Relaxed structures from a DFT study of pyrrole adsorbed on β-Si3N4(0001) with 6.0 F and 6.0 NH per nm²

They can include metastable forms and reference structures, such as a clean host or a free molecule. Learned potentials proposed many of the starting structures, and made any amorphous part.

A slab (C4F9H32N61Si45), relaxed in r2SCAN+rVV10 with the first 60 atoms held:
151
Lattice="13.1581 0 0 -6.5791 11.3953 0 0 0 29" pbc="T T F"
H 10.907 0.976 5
H 6.859 1.361 5
H 1.971 1.461 5
H 4.328 4.775 5
H 0.28 5.159 5
H 8.55 5.26 5
H -2.251 8.573 5
H 6.859 8.957 5
H 1.971 9.058 5
H 4.546 1.866 5.36
H -0.657 2.727 5.36
H 9.268 3.005 5.359
H -2.033 5.664 5.36
H 5.922 6.525 5.36
H 2.689 6.803 5.359
H 4.546 9.463 5.36
H -0.657 10.323 5.36
H -3.89 10.602 5.359
N 8.772 0 6.197
Si 10.487 0.212 6.197
Si 7.731 1.379 6.197
Si 1.52 2.207 6.197
N -0.203 2.392 6.197
N 4.609 2.426 6.197
N 8.752 2.779 6.197
N 2.193 3.798 6.197
Si 3.908 4.011 6.197
Si 1.152 5.177 6.197
Si 8.099 6.006 6.197
N -1.97 6.225 6.197
N 6.376 6.191 6.197
N 2.173 6.577 6.197
N -4.386 7.597 6.197
Si -2.672 7.809 6.197
Si 7.731 8.975 6.197
Si 1.52 9.804 6.197
N -0.203 9.989 6.197
N 4.609 10.023 6.197
N -4.406 10.375 6.197
N 4.386 0 7.649
N 10.985 1.02 7.649
N 1.97 1.372 7.649
N 6.782 1.406 7.649
Si 5.059 1.591 7.649
Si -1.152 2.42 7.649
Si 9.251 3.586 7.649
N -2.193 3.799 7.649
N 4.406 4.818 7.649
N 0.203 5.205 7.649
N 8.549 5.171 7.649
Si -1.52 5.389 7.649
Si 5.427 6.218 7.649
Si 2.672 7.384 7.649
N 4.386 7.597 7.649
N -2.173 8.617 7.649
N 1.97 8.969 7.649
N 6.782 9.003 7.649
Si 5.059 9.188 7.649
Si -1.152 10.017 7.649
Si -3.908 11.183 7.649
N 8.771 0 9.105
Si 10.488 0.201 9.092
Si 7.737 1.386 9.093
Si 1.51 2.211 9.091
N -0.218 2.388 9.101
N 4.623 2.415 9.106
N 8.754 2.795 9.103
N 2.194 3.799 9.104
Si 3.912 3.999 9.095
Si 1.161 5.184 9.092
Si 8.088 6.011 9.092
N -1.958 6.216 9.103
N 6.359 6.185 9.106
N 2.178 6.593 9.105
N -4.386 7.598 9.105
Si -2.67 7.8 9.092
Si 7.739 8.984 9.094
Si 1.509 9.808 9.092
N -0.218 9.983 9.102
N 4.622 10.012 9.105
N -4.402 10.392 9.104
N 10.951 1.028 10.535
N 1.989 1.397 10.533
N 6.794 1.377 10.539
N 4.375 4.819 10.543
N 0.215 5.172 10.536
N 8.572 5.2 10.537
N -2.205 8.623 10.537
N 1.991 8.995 10.538
N 6.797 8.974 10.542
Si 5.075 1.589 10.577
Si -1.167 2.409 10.564
Si 9.244 3.606 10.567
Si -1.501 5.388 10.567
Si 5.416 6.201 10.573
Si 2.665 7.401 10.572
Si 5.079 9.185 10.572
Si -1.163 10.005 10.568
Si -3.913 11.2 10.572
N 4.387 0 10.666
N -2.195 3.801 10.664
N 4.387 7.596 10.675
N -0.149 2.367 11.936
N 8.696 2.747 11.942
N 6.439 6.154 11.947
N -1.969 6.293 11.942
N 2.108 6.543 11.946
N -0.143 9.96 11.943
N 4.613 10.096 11.946
Si 10.466 0.23 11.98
Si 7.733 1.356 11.98
Si 1.536 2.219 11.973
N 4.601 2.484 11.957
Si 3.886 4.016 11.989
Si 1.149 5.148 11.98
Si 8.127 6.02 11.982
Si -2.689 7.824 11.982
Si 7.737 8.956 11.985
Si 1.543 9.818 11.981
N -4.453 10.341 11.951
N 8.775 0.002 12.133
N 2.191 3.796 12.136
N -4.383 7.599 12.139
H 4.562 1.94 12.817
H -0.614 2.613 12.801
H 9.133 3.035 12.809
H -1.937 5.772 12.809
H 5.972 6.389 12.814
H 2.554 6.822 12.811
H 4.625 9.567 12.81
H -0.615 10.253 12.791
H -3.983 10.613 12.812
F 1.997 1.386 13.242
F 10.93 1.067 13.257
F 6.793 1.344 13.264
F 4.344 4.867 13.259
F 0.19 5.127 13.256
F 8.624 5.199 13.257
F -2.218 8.646 13.264
F 6.782 8.937 13.265
F 2.042 9 13.256
H -1.122 10.883 14.725
C 4.588 0.022 15.073
H 5.308 2.128 15.315
H -3.561 9.838 15.301
C 4.519 1.4 15.407
C -3.213 10.855 15.372
N 2.576 0.451 15.887
C 3.257 1.635 15.904
H 1.607 0.343 16.126
H 2.789 2.541 16.249

A slab (C4F9H32N61Si45), relaxed in r2SCAN+rVV10 with the first 60 atoms held:
151
Lattice="13.1581 0 0 -6.5791 11.3953 0 0 0 29" pbc="T T F"
H 10.907 0.976 5
H 6.859 1.361 5
H 1.971 1.461 5
H 4.328 4.775 5
H 0.28 5.159 5
H 8.55 5.26 5
H -2.251 8.573 5
H 6.859 8.957 5
H 1.971 9.058 5
H 4.546 1.866 5.36
H -0.657 2.727 5.36
H 9.268 3.005 5.359
H -2.033 5.664 5.36
H 5.922 6.525 5.36
H 2.689 6.803 5.359
H 4.546 9.463 5.36
H -0.657 10.323 5.36
H -3.89 10.602 5.359
N 8.772 0 6.197
Si 10.487 0.212 6.197
Si 7.731 1.379 6.197
Si 1.52 2.207 6.197
N -0.203 2.392 6.197
N 4.609 2.426 6.197
N 8.752 2.779 6.197
N 2.193 3.798 6.197
Si 3.908 4.011 6.197
Si 1.152 5.177 6.197
Si 8.099 6.006 6.197
N -1.97 6.225 6.197
N 6.376 6.191 6.197
N 2.173 6.577 6.197
N -4.386 7.597 6.197
Si -2.672 7.809 6.197
Si 7.731 8.975 6.197
Si 1.52 9.804 6.197
N -0.203 9.989 6.197
N 4.609 10.023 6.197
N -4.406 10.375 6.197
N 4.386 0 7.649
N 10.985 1.02 7.649
N 1.97 1.372 7.649
N 6.782 1.406 7.649
Si 5.059 1.591 7.649
Si -1.152 2.42 7.649
Si 9.251 3.586 7.649
N -2.193 3.799 7.649
N 4.406 4.818 7.649
N 0.203 5.205 7.649
N 8.549 5.171 7.649
Si -1.52 5.389 7.649
Si 5.427 6.218 7.649
Si 2.672 7.384 7.649
N 4.386 7.597 7.649
N -2.173 8.617 7.649
N 1.97 8.969 7.649
N 6.782 9.003 7.649
Si 5.059 9.188 7.649
Si -1.152 10.017 7.649
Si -3.908 11.183 7.649
Si 10.488 0.201 9.092
Si 7.739 1.385 9.091
Si 1.51 2.211 9.092
N -0.218 2.386 9.103
N 4.62 2.415 9.105
N 8.756 2.793 9.102
N 2.193 3.798 9.105
Si 3.91 4 9.093
Si 1.161 5.184 9.092
Si 8.089 6.01 9.092
N -1.956 6.215 9.104
N 6.36 6.185 9.105
N 2.177 6.593 9.105
N -4.385 7.598 9.104
Si -2.668 7.8 9.094
Si 7.739 8.982 9.092
Si 1.507 9.807 9.095
N -0.22 9.982 9.105
N 4.621 10.012 9.104
N -4.404 10.391 9.102
N 2.193 11.394 9.103
N 10.95 1.026 10.536
N 1.993 1.397 10.537
N 6.794 1.374 10.531
N 4.37 4.825 10.54
N 0.216 5.168 10.537
N 8.573 5.197 10.535
N -2.204 8.621 10.54
N 1.985 8.995 10.542
N 6.793 8.971 10.537
Si 5.078 1.587 10.572
Si -1.164 2.405 10.567
Si 9.246 3.603 10.567
Si -1.5 5.385 10.568
Si 5.415 6.205 10.572
Si 2.662 7.403 10.573
Si 5.076 9.187 10.572
Si -1.161 10.003 10.577
Si -3.912 11.198 10.566
N -2.191 3.798 10.666
N 4.385 7.598 10.674
N -2.193 11.394 10.667
N -0.144 2.356 11.942
N 4.609 2.49 11.948
N 8.696 2.744 11.939
N 6.437 6.151 11.946
N -1.968 6.29 11.944
N 2.11 6.54 11.947
N 4.613 10.098 11.946
N -4.466 10.339 11.941
Si 10.463 0.23 11.982
Si 7.73 1.355 11.975
Si 1.541 2.219 11.977
Si 3.89 4.02 11.983
Si 1.149 5.148 11.982
Si 8.124 6.015 11.981
Si -2.69 7.819 11.982
Si 7.73 8.946 11.98
Si 1.536 9.819 11.988
N -0.149 9.965 11.958
N 8.772 0.002 12.134
N 2.195 3.795 12.139
N -4.385 7.595 12.132
H 4.693 1.981 12.823
H -0.613 2.591 12.808
H 9.124 3.033 12.809
H -1.941 5.766 12.81
H 5.973 6.396 12.812
H 2.54 6.833 12.815
H 4.629 9.571 12.811
H -0.599 10.282 12.814
H -3.969 10.591 12.785
F 6.766 1.355 13.235
F 10.927 1.072 13.254
F 2.013 1.402 13.27
F 4.349 4.851 13.265
F 0.193 5.123 13.258
F 8.622 5.195 13.255
F -2.231 8.643 13.264
F 6.773 8.925 13.256
F 2.046 8.996 13.257
H -3.029 10.649 14.592
H 3.375 1.704 15.039
C -2.233 11.231 15.023
N 4.202 1.177 15.261
H -0.621 9.839 15.521
C -1.017 10.842 15.538
C 5.299 1.648 15.931
C 6.163 0.595 16.113
H 5.382 2.689 16.196
H 7.128 0.65 16.589

A slab (C4F9H32N61Si45), relaxed in r2SCAN+rVV10 with the first 60 atoms held:
151
Lattice="13.1581 0 0 -6.5791 11.3953 0 0 0 29" pbc="T T F"
H 10.907 0.976 5
H 6.859 1.361 5
H 1.971 1.461 5
H 4.328 4.775 5
H 0.28 5.159 5
H 8.55 5.26 5
H -2.251 8.573 5
H 6.859 8.957 5
H 1.971 9.058 5
H 4.546 1.866 5.36
H -0.657 2.727 5.36
H 9.268 3.005 5.359
H -2.033 5.664 5.36
H 5.922 6.525 5.36
H 2.689 6.803 5.359
H 4.546 9.463 5.36
H -0.657 10.323 5.36
H -3.89 10.602 5.359
N 8.772 0 6.197
Si 10.487 0.212 6.197
Si 7.731 1.379 6.197
Si 1.52 2.207 6.197
N -0.203 2.392 6.197
N 4.609 2.426 6.197
N 8.752 2.779 6.197
N 2.193 3.798 6.197
Si 3.908 4.011 6.197
Si 1.152 5.177 6.197
Si 8.099 6.006 6.197
N -1.97 6.225 6.197
N 6.376 6.191 6.197
N 2.173 6.577 6.197
N -4.386 7.597 6.197
Si -2.672 7.809 6.197
Si 7.731 8.975 6.197
Si 1.52 9.804 6.197
N -0.203 9.989 6.197
N 4.609 10.023 6.197
N -4.406 10.375 6.197
N 4.386 0 7.649
N 10.985 1.02 7.649
N 1.97 1.372 7.649
N 6.782 1.406 7.649
Si 5.059 1.591 7.649
Si -1.152 2.42 7.649
Si 9.251 3.586 7.649
N -2.193 3.799 7.649
N 4.406 4.818 7.649
N 0.203 5.205 7.649
N 8.549 5.171 7.649
Si -1.52 5.389 7.649
Si 5.427 6.218 7.649
Si 2.672 7.384 7.649
N 4.386 7.597 7.649
N -2.173 8.617 7.649
N 1.97 8.969 7.649
N 6.782 9.003 7.649
Si 5.059 9.188 7.649
Si -1.152 10.017 7.649
Si -3.908 11.183 7.649
N 8.771 0 9.104
Si 10.488 0.201 9.092
Si 7.737 1.386 9.093
Si 1.51 2.211 9.091
N -0.218 2.388 9.102
N 4.623 2.416 9.104
N 8.754 2.795 9.103
N 2.194 3.799 9.105
Si 3.912 3.999 9.094
Si 1.161 5.184 9.092
Si 8.088 6.011 9.092
N -1.958 6.215 9.102
N 6.359 6.185 9.105
N 2.178 6.593 9.105
N -4.387 7.598 9.104
Si -2.67 7.8 9.092
Si 7.739 8.984 9.094
Si 1.509 9.808 9.092
N -0.218 9.983 9.102
N 4.622 10.012 9.105
N -4.403 10.392 9.106
N 10.949 1.028 10.535
N 1.99 1.398 10.533
N 6.793 1.378 10.539
N 4.377 4.819 10.543
N 0.214 5.172 10.536
N 8.572 5.199 10.537
N -2.205 8.623 10.537
N 1.992 8.996 10.538
N 6.797 8.972 10.542
Si 5.075 1.587 10.573
Si -1.167 2.408 10.564
Si 9.243 3.606 10.567
Si -1.502 5.386 10.566
Si 5.417 6.202 10.573
Si 2.665 7.402 10.571
Si 5.08 9.186 10.572
Si -1.163 10.004 10.567
Si -3.914 11.199 10.576
N 4.386 0 10.665
N -2.195 3.8 10.663
N 4.387 7.596 10.675
N -0.149 2.365 11.937
N 8.695 2.748 11.943
N 6.439 6.153 11.948
N -1.971 6.291 11.941
N 2.108 6.544 11.946
N -0.143 9.96 11.942
N 4.612 10.098 11.946
Si 10.465 0.231 11.98
Si 7.731 1.358 11.982
Si 1.536 2.221 11.972
N 4.599 2.482 11.954
Si 3.886 4.016 11.985
Si 1.148 5.151 11.98
Si 8.127 6.021 11.982
Si -2.689 7.823 11.981
Si 7.735 8.957 11.987
Si 1.542 9.819 11.981
N -4.459 10.345 11.956
N 8.773 0.003 12.134
N 2.191 3.799 12.136
N -4.382 7.6 12.138
H 4.546 1.925 12.804
H -0.616 2.597 12.804
H 9.132 3.035 12.809
H -1.941 5.769 12.807
H 5.976 6.41 12.811
H 2.548 6.83 12.812
H 4.64 9.575 12.813
H -0.618 10.239 12.793
H -4.019 10.629 12.829
F 2.009 1.4 13.245
F 10.927 1.071 13.255
F 6.79 1.35 13.266
F 4.344 4.855 13.265
F 0.193 5.13 13.258
F 8.624 5.2 13.256
F -2.206 8.639 13.26
F 6.772 8.927 13.26
F 2.04 9 13.256
H -1.095 10.913 14.716
C -2.01 11.356 15.072
H 5.064 2.134 15.28
H -3.4 9.622 15.341
C 4.393 1.295 15.365
C -3.208 10.679 15.423
C 2.503 0.227 15.924
N 3.138 1.435 15.892
H 2.715 2.312 16.137
H 1.49 0.138 16.278

A slab (C4F9H32N61Si45), relaxed in r2SCAN+rVV10 with the first 60 atoms held:
151
Lattice="13.1581 0 0 -6.5791 11.3953 0 0 0 29" pbc="T T F"
H 10.907 0.976 5
H 6.859 1.361 5
H 1.971 1.461 5
H 4.328 4.775 5
H 0.28 5.159 5
H 8.55 5.26 5
H -2.251 8.573 5
H 6.859 8.957 5
H 1.971 9.058 5
H 4.546 1.866 5.36
H -0.657 2.727 5.36
H 9.268 3.005 5.359
H -2.033 5.664 5.36
H 5.922 6.525 5.36
H 2.689 6.803 5.359
H 4.546 9.463 5.36
H -0.657 10.323 5.36
H -3.89 10.602 5.359
N 8.772 0 6.197
Si 10.487 0.212 6.197
Si 7.731 1.379 6.197
Si 1.52 2.207 6.197
N -0.203 2.392 6.197
N 4.609 2.426 6.197
N 8.752 2.779 6.197
N 2.193 3.798 6.197
Si 3.908 4.011 6.197
Si 1.152 5.177 6.197
Si 8.099 6.006 6.197
N -1.97 6.225 6.197
N 6.376 6.191 6.197
N 2.173 6.577 6.197
N -4.386 7.597 6.197
Si -2.672 7.809 6.197
Si 7.731 8.975 6.197
Si 1.52 9.804 6.197
N -0.203 9.989 6.197
N 4.609 10.023 6.197
N -4.406 10.375 6.197
N 4.386 0 7.649
N 10.985 1.02 7.649
N 1.97 1.372 7.649
N 6.782 1.406 7.649
Si 5.059 1.591 7.649
Si -1.152 2.42 7.649
Si 9.251 3.586 7.649
N -2.193 3.799 7.649
N 4.406 4.818 7.649
N 0.203 5.205 7.649
N 8.549 5.171 7.649
Si -1.52 5.389 7.649
Si 5.427 6.218 7.649
Si 2.672 7.384 7.649
N 4.386 7.597 7.649
N -2.173 8.617 7.649
N 1.97 8.969 7.649
N 6.782 9.003 7.649
Si 5.059 9.188 7.649
Si -1.152 10.017 7.649
Si -3.908 11.183 7.649
Si 10.488 0.202 9.092
Si 7.739 1.385 9.092
Si 1.509 2.212 9.092
N -0.219 2.389 9.105
N 4.62 2.415 9.103
N 8.756 2.795 9.105
N 2.192 3.799 9.104
Si 3.909 4 9.091
Si 1.16 5.186 9.094
Si 8.087 6.009 9.094
N -1.957 6.214 9.105
N 6.36 6.186 9.105
N 2.175 6.594 9.104
N -4.386 7.596 9.104
Si -2.67 7.798 9.092
Si 7.739 8.981 9.092
Si 1.509 9.806 9.093
N -0.219 9.982 9.104
N 4.62 10.013 9.102
N -4.404 10.39 9.103
N 2.193 11.394 9.105
N 10.949 1.029 10.537
N 1.993 1.398 10.536
N 6.793 1.37 10.535
N 4.373 4.824 10.531
N 0.217 5.182 10.543
N 8.569 5.198 10.54
N -2.209 8.622 10.537
N 1.988 8.991 10.54
N 6.793 8.97 10.537
Si 5.076 1.586 10.567
Si -1.163 2.407 10.571
Si 9.243 3.605 10.572
Si -1.501 5.39 10.573
Si 5.417 6.203 10.575
Si 2.668 7.398 10.572
Si 5.077 9.183 10.566
Si -1.166 10.001 10.568
Si -3.915 11.199 10.569
N -2.193 3.801 10.674
N 4.386 7.597 10.667
N -2.194 11.393 10.667
N -0.142 2.353 11.946
N 4.609 2.492 11.941
N 8.687 2.744 11.946
N -1.969 6.299 11.949
N -0.147 9.953 11.944
N 4.607 10.094 11.938
N -4.468 10.341 11.943
Si 10.463 0.228 11.98
Si 7.725 1.352 11.98
Si 1.545 2.217 11.981
Si 3.888 4.021 11.974
Si 1.158 5.153 11.985
Si 8.114 6.018 11.986
N 6.43 6.16 11.954
N 2.132 6.538 11.953
Si -2.698 7.827 11.982
Si 7.726 8.95 11.983
Si 1.538 9.817 11.979
N 8.77 -0.001 12.134
N 2.194 3.796 12.132
N 8.768 7.598 12.137
H 4.643 1.975 12.811
H -0.609 2.59 12.813
H 9.115 3.037 12.815
H -1.965 5.766 12.81
H 5.961 6.396 12.825
H 2.69 6.721 12.783
H 4.638 9.556 12.794
H -0.613 10.208 12.806
H -4.034 10.63 12.811
F 4.355 4.865 13.232
F 10.924 1.063 13.257
F 6.767 1.327 13.255
F 2.041 1.397 13.255
F 0.202 5.137 13.264
F 8.623 5.198 13.257
F -2.235 8.668 13.256
F 6.773 8.946 13.26
F 2.014 9.008 13.272
H 4.352 8.699 14.597
H 2.205 7.508 15.031
C 4.304 7.71 15.018
N 3.098 7.101 15.249
C 5.29 6.897 15.53
H 6.347 7.11 15.518
C 3.297 5.921 15.913
C 4.65 5.766 16.098
H 2.468 5.284 16.173
H 5.128 4.922 16.569
